Relaxed structures from a DFT study of Ti(CH3)I3 adsorbed on Al-terminated γ-TiAl(110)

They can include metastable forms and reference structures, such as a clean host or a free molecule. Learned potentials proposed many of the starting structures, and made any amorphous part.

A slab (Al48CH3I3Ti37), relaxed in rev-vdW-DF2 with the first 48 atoms held:
92
Lattice="12.1905 0 0 -4.0635 11.2331 0 0 0 25" pbc="T T F"
Al 0 1.404 6
Al 4.064 1.404 6
Al 8.127 1.404 6
Al 0 4.212 6
Al 4.064 4.212 6
Al 8.127 4.212 6
Al 0 7.021 6
Al 4.064 7.021 6
Al 8.127 7.021 6
Al 0 9.829 6
Al 4.064 9.829 6
Al 8.127 9.829 6
Ti 2.032 0 7.404
Ti 6.095 0 7.404
Ti 10.159 0 7.404
Ti 2.032 2.808 7.404
Ti 6.095 2.808 7.404
Ti 10.159 2.808 7.404
Ti -2.032 5.617 7.404
Ti 2.032 5.617 7.404
Ti 6.095 5.617 7.404
Ti -2.032 8.425 7.404
Ti 2.032 8.425 7.404
Ti 6.095 8.425 7.404
Al 0 1.404 8.808
Al 4.064 1.404 8.808
Al 8.127 1.404 8.808
Al 0 4.212 8.808
Al 4.064 4.212 8.808
Al 8.127 4.212 8.808
Al 0 7.021 8.808
Al 4.064 7.021 8.808
Al 8.127 7.021 8.808
Al 0 9.829 8.808
Al 4.064 9.829 8.808
Al 8.127 9.829 8.808
Ti 2.032 0 10.212
Ti 6.095 0 10.212
Ti 10.159 0 10.212
Ti 2.032 2.808 10.212
Ti 6.095 2.808 10.212
Ti 10.159 2.808 10.212
Ti -2.032 5.617 10.212
Ti 2.032 5.617 10.212
Ti 6.095 5.617 10.212
Ti -2.032 8.425 10.212
Ti 2.032 8.425 10.212
Ti 6.095 8.425 10.212
Al -0.007 1.423 11.649
Al 4.065 1.396 11.621
Al 8.131 1.413 11.632
Al -0.01 4.197 11.64
Al 4.07 4.23 11.627
Al 8.132 4.199 11.648
Al -0.007 7.017 11.619
Al 4.068 7.02 11.636
Al 8.129 7.02 11.623
Al -0.004 9.825 11.63
Al 4.068 9.828 11.621
Al 8.125 9.836 11.625
Ti 2.026 0.014 13.042
Ti 6.094 0 13.027
Ti 2.104 2.814 13.035
Ti 6.045 2.816 13.026
Ti 2.018 5.607 13.048
Ti -2.03 8.42 13.034
Ti 2.027 8.417 13.038
Ti 6.096 8.441 13.035
Ti 10.161 0.028 13.064
Ti 6.132 5.611 13.063
Ti 10.137 5.591 13.051
Ti 10.132 2.805 13.199
Al -0.003 7.029 14.341
Al 8.123 7.05 14.332
Al 4.055 9.813 14.334
Al 8.134 9.83 14.342
Al 4.072 1.396 14.382
Al 8.033 1.39 14.439
Al 0.067 4.197 14.437
Al 4.078 4.229 14.385
Al 4.066 7.014 14.353
Al -0.002 9.835 14.354
Al 0.067 1.421 14.493
Al 8.09 4.215 14.568
Ti 10.048 2.874 15.961
C 8.351 4.339 16.687
H 8.576 5.405 16.833
H 7.271 4.172 16.85
I 8.222 0.97 17.139
I -0.482 4.921 17.07
I -0.163 1.133 17.187
H 8.818 3.814 17.549

A slab (Al48CH3I3Ti37), relaxed in rev-vdW-DF2 with the first 48 atoms held:
92
Lattice="12.1905 0 0 -4.0635 11.2331 0 0 0 25" pbc="T T F"
Al 0 1.404 6
Al 4.064 1.404 6
Al 8.127 1.404 6
Al 0 4.212 6
Al 4.064 4.212 6
Al 8.127 4.212 6
Al 0 7.021 6
Al 4.064 7.021 6
Al 8.127 7.021 6
Al 0 9.829 6
Al 4.064 9.829 6
Al 8.127 9.829 6
Ti 2.032 0 7.404
Ti 6.095 0 7.404
Ti 10.159 0 7.404
Ti 2.032 2.808 7.404
Ti 6.095 2.808 7.404
Ti 10.159 2.808 7.404
Ti -2.032 5.617 7.404
Ti 2.032 5.617 7.404
Ti 6.095 5.617 7.404
Ti -2.032 8.425 7.404
Ti 2.032 8.425 7.404
Ti 6.095 8.425 7.404
Al 0 1.404 8.808
Al 4.064 1.404 8.808
Al 8.127 1.404 8.808
Al 0 4.212 8.808
Al 4.064 4.212 8.808
Al 8.127 4.212 8.808
Al 0 7.021 8.808
Al 4.064 7.021 8.808
Al 8.127 7.021 8.808
Al 0 9.829 8.808
Al 4.064 9.829 8.808
Al 8.127 9.829 8.808
Ti 2.032 0 10.212
Ti 6.095 0 10.212
Ti 10.159 0 10.212
Ti 2.032 2.808 10.212
Ti 6.095 2.808 10.212
Ti 10.159 2.808 10.212
Ti -2.032 5.617 10.212
Ti 2.032 5.617 10.212
Ti 6.095 5.617 10.212
Ti -2.032 8.425 10.212
Ti 2.032 8.425 10.212
Ti 6.095 8.425 10.212
Al -0.003 1.4 11.637
Al 4.071 1.424 11.622
Al 8.119 1.394 11.618
Al -0.012 4.183 11.613
Al 4.078 4.24 11.636
Al 8.116 4.225 11.63
Al -0.011 7.028 11.607
Al 4.075 7.027 11.644
Al 0.005 9.837 11.619
Al 8.117 9.824 11.64
Al 8.126 7.036 11.651
Al 4.075 9.801 11.653
Ti 2.082 0.038 13.027
Ti 6.074 0.012 13.031
Ti 2.06 2.831 13.046
Ti 6.082 2.842 13.02
Ti -1.984 5.593 12.991
Ti 1.924 5.596 13.001
Ti -2.014 8.447 13.024
Ti 6.075 11.222 13.025
Ti 10.109 2.79 13.052
Ti 1.999 8.408 13.052
Ti 6.158 5.678 13.168
Ti 6.129 8.381 13.33
Al -0.005 1.414 14.338
Al 8.109 1.385 14.338
Al 8.252 9.905 14.319
Al 4.088 1.439 14.372
Al -0.024 4.183 14.36
Al 4.053 4.24 14.386
Al 8.151 4.198 14.434
Al -0.033 7.015 14.369
Al 3.887 6.959 14.395
Al 0 9.836 14.354
Al 3.917 9.833 14.385
Al 8.361 7.025 14.516
Ti 6.286 6.091 15.867
I 5.862 8.989 16.395
C 8.383 6.897 16.637
H 9.221 6.206 16.81
H 8.748 7.932 16.766
I 7.263 3.734 17.099
I 3.803 5.781 17.104
H 7.687 6.741 17.49
